Relaxed structures: Fm-3m Tl2PtCl6(110) on F-43m GaAs(110)

1 cell of Tl2PtCl6(110) on 3 of GaAs(110), with [1-10] along [1-1-2]; the film is strained by +0.9% and +0.9% in the plane and −0.4% along its normal. The learned potential PET-MAD placed the film on the substrate, for up to three pairs of terminations. DFT then relaxed up to 6 Å on each side of the interface, with the rest of the substrate held and the rest of the film rigid, and the same atoms of each slab alone.

The interface (36 As, 36 Cl, 36 Ga, 6 Pt and 12 Tl atoms), relaxed in r2SCAN+rVV10:
126
Lattice="3.9949 5.6497 0 -7.9899 5.6497 0 0 0 60.48" pbc="T T F"
As -0.008 1.229 7.78
As -4.003 6.878 7.78
As -0.008 6.878 7.78
Ga -2.005 2.421 8.449
Ga -6 8.071 8.449
Ga -2.005 8.071 8.449
Ga -0.001 0.015 9.933
Ga -3.996 5.665 9.933
Ga -0.001 5.665 9.933
As -5.995 4.246 10.033
As -2 4.246 10.033
As 1.995 4.246 10.033
As -0.001 1.387 11.999
Ga -1.998 2.811 12.031
As -3.996 7.037 11.999
As -0.001 7.037 11.999
Ga -5.993 8.46 12.031
Ga -1.998 8.46 12.031
Ga 0 0 14.012
As -5.992 4.237 14.012
As -1.998 4.237 14.012
As 1.998 4.237 14.012
Ga -3.995 5.65 14.012
Ga 0 5.65 14.012
As 0 1.412 16.01
Ga -1.998 2.825 16.01
Ga 1.998 2.825 16.01
As -3.995 7.062 16.01
As 0 7.062 16.01
Ga -1.998 8.475 16.01
Ga 0 0 18.007
As -5.992 4.237 18.007
As -1.998 4.237 18.007
As 1.998 4.237 18.007
Ga -3.995 5.65 18.007
Ga 0 5.65 18.007
As 0 1.412 20.005
Ga -1.998 2.825 20.005
Ga 1.998 2.825 20.005
As -3.995 7.062 20.005
As 0 7.062 20.005
Ga -1.998 8.475 20.005
Ga 0 0 22.002
As -5.992 4.237 22.002
As -1.998 4.237 22.002
As 1.998 4.237 22.002
Ga -3.995 5.65 22.002
Ga 0 5.65 22.002
As 0 1.412 24
Ga -1.998 2.825 24
Ga 1.998 2.825 24
As -3.995 7.062 24
As 0 7.062 24
Ga -1.998 8.475 24
As 1.981 4.268 25.937
As -1.997 4.2 26.037
Ga -3.98 5.631 25.981
Ga -0.034 5.669 26.017
As -1.99 9.858 26.04
Ga -3.982 11.289 25.984
Ga -6.002 8.407 27.824
As -0.027 1.413 27.971
As -3.971 7.074 27.968
Ga -2.008 2.88 28.139
As 0.01 7.054 28.053
Ga -1.978 8.531 28.142
Ga -4.046 5.301 29.614
As 2.014 4.257 29.725
Ga -3.84 11.159 29.839
Ga -0.165 5.486 29.947
As -2.082 4.071 30.295
As -1.984 9.7 30.327
Cl -5.649 8.271 31.192
Cl -0.548 1.15 31.69
Cl 0.134 6.67 31.968
Pt 1.956 5.598 32.998
Cl -4.267 10.089 33.881
Tl -2.314 3.764 33.997
Tl -6.454 7.203 34.266
Cl 0.571 4.578 34.506
Cl -3.193 7.105 35.545
Cl -1.146 1.694 35.635
Cl -5.128 4.413 35.594
Tl -4.178 10.145 37.127
Cl -2.234 4.431 37.179
Pt -4.124 5.775 37.218
Tl -0.022 7.158 37.241
Cl -6.031 7.123 37.286
Cl -5.061 4.409 38.859
Cl -3.169 7.12 38.853
Cl -1.168 1.464 38.987
Cl 0.931 4.4 38.992
Tl -2.116 4.342 40.627
Pt 1.879 5.758 40.63
Cl -0.021 7.117 40.629
Tl -6.121 7.178 40.629
Cl -4.213 10.044 40.632
Cl -1.172 1.471 42.268
Cl 0.931 4.409 42.274
Cl -5.062 4.4 42.407
Cl -3.166 7.113 42.402
Cl -2.216 4.395 44.047
Pt -4.113 5.758 44.045
Cl -6.013 7.117 44.045
Tl -0.129 7.178 44.045
Tl -4.114 9.992 44.043
Cl -5.061 4.409 45.689
Cl -3.169 7.12 45.684
Cl -1.168 1.464 45.817
Cl 0.931 4.4 45.822
Tl -2.118 4.351 47.479
Pt 1.879 5.759 47.466
Cl -0.031 7.099 47.465
Tl -6.115 7.175 47.478
Cl -4.202 10.068 47.463
Cl -1.166 1.469 49.112
Cl 0.927 4.406 49.114
Cl -5.068 4.413 49.278
Cl -3.165 7.106 49.272
Cl -2.208 4.416 50.925
Pt -4.116 5.763 50.944
Cl -6.026 7.107 50.93
Tl -0.213 7.248 50.888
Tl -4.021 9.938 50.891
Cl -5.074 4.407 52.57
Cl -3.161 7.121 52.57

The strained slab of Fm-3m Tl2PtCl6(110) alone (36 Cl, 6 Pt and 12 Tl atoms), relaxed in r2SCAN+rVV10:
54
Lattice="3.9949 5.6497 0 -7.9899 5.6497 0 0 0 33.6" pbc="T T F"
Cl -1.167 1.442 6.684
Cl 0.903 4.364 6.686
Pt 1.865 5.729 8.29
Cl -0.039 7.072 8.315
Cl -4.221 10.034 8.317
Tl -1.929 4.176 8.396
Tl -6.325 7.283 8.396
Cl -1.175 1.433 9.95
Cl 0.91 4.375 9.949
Cl -5.073 4.376 10.03
Cl -3.181 7.075 10.026
Cl -2.221 4.392 11.682
Pt -4.127 5.728 11.672
Cl -6.033 7.064 11.679
Tl -0.162 7.163 11.67
Tl -4.097 9.944 11.669
Cl -5.073 4.375 13.321
Cl -3.181 7.087 13.316
Cl -1.18 1.43 13.449
Cl 0.919 4.367 13.454
Tl -2.128 4.309 15.09
Pt 1.868 5.725 15.092
Tl -6.133 7.145 15.092
Cl -0.032 7.084 15.092
Cl -4.225 10.011 15.094
Cl -1.184 1.438 16.731
Cl 0.92 4.375 16.736
Cl -5.073 4.367 16.87
Cl -3.177 7.08 16.864
Cl -2.227 4.362 18.509
Pt -4.125 5.725 18.507
Cl -6.025 7.084 18.507
Tl -0.14 7.145 18.507
Tl -4.125 9.959 18.505
Cl -3.181 7.087 20.146
Cl -5.073 4.375 20.152
Cl -1.18 1.43 20.28
Cl 0.919 4.367 20.285
Tl -2.129 4.318 21.941
Pt 1.867 5.726 21.928
Tl -6.126 7.142 21.94
Cl -0.043 7.066 21.927
Cl -4.213 10.035 21.926
Cl -1.177 1.436 23.574
Cl 0.916 4.373 23.577
Cl -5.08 4.38 23.74
Cl -3.176 7.073 23.734
Cl -2.219 4.383 25.388
Pt -4.127 5.73 25.406
Cl -6.037 7.074 25.392
Tl -0.224 7.215 25.35
Tl -4.032 9.905 25.353
Cl -5.085 4.374 27.032
Cl -3.173 7.088 27.033
